Relaxed surfaces of HfO2 (P42/nmc)

Miller indices refer to the conventional cell with roughly a = 3.6 Å, c = 5.2 Å. A slab's termination, or an adsorbate's site, needn't be the most stable one. Unless it was free, the lattice is the bulk crystal's, which may come from another functional.

A (312) slab (20 Hf and 40 O atoms), relaxed in r2SCAN with the first 18 atoms held:
60
Lattice="7.2563 0 0 0.2041 8.843 0 0 0 25.3726" pbc="T T F"
O 1.913 0.802 11.537
O 2.015 5.224 11.537
Hf 1.763 2.853 11.649
Hf 5.391 2.853 11.649
O 5.139 0.482 11.761
O 5.241 4.903 11.761
O 0.15 3.736 12.575
O 0.252 8.158 12.575
Hf 3.628 5.787 12.686
Hf 7.256 5.787 12.686
O 3.376 3.416 12.798
O 3.478 7.837 12.798
O 5.541 2.249 13.612
O 5.643 6.67 13.612
Hf 1.865 8.721 13.724
Hf 5.493 8.721 13.724
O 1.511 1.928 13.835
O 1.613 6.35 13.835
O 5.31 2.399 7.474
O 5.465 7.091 7.465
Hf 5.41 0.215 7.801
O 7.242 0.916 8.291
O 3.456 5.029 8.521
O 0.2 5.063 8.462
O 3.62 0.781 8.601
Hf 7.075 2.927 8.714
Hf 3.783 3.006 8.73
Hf 5.52 6.051 9.188
O 1.729 3.26 9.507
O 5.491 3.837 9.553
Hf 1.818 5.774 9.566
O 5.757 8.277 9.607
O 1.82 7.803 9.691
O 3.97 6.708 10.448
Hf 3.752 8.732 10.539
O 7.007 2.021 10.629
O 3.751 2.323 10.603
O 7.106 6.436 10.649
Hf 0.25 8.685 10.608
O 3.674 0.709 14.744
O 3.778 5.138 14.723
O 6.929 0.408 14.77
Hf 7.132 2.842 14.834
Hf 3.378 2.888 14.765
O 6.915 4.866 14.925
O 1.809 3.77 15.682
O 5.127 3.297 15.765
Hf 1.81 5.8 15.807
O 5.394 7.737 15.819
O 1.899 8.313 15.866
Hf 5.364 5.522 16.184
Hf 7.102 8.567 16.643
Hf 3.809 8.646 16.659
O 7.061 1.95 16.772
O 0.172 6.545 16.852
O 3.429 6.51 16.91
O 3.438 1.814 17.082
Hf 5.27 2.516 17.572
O 5.37 0.332 17.899
O 5.419 4.482 17.907
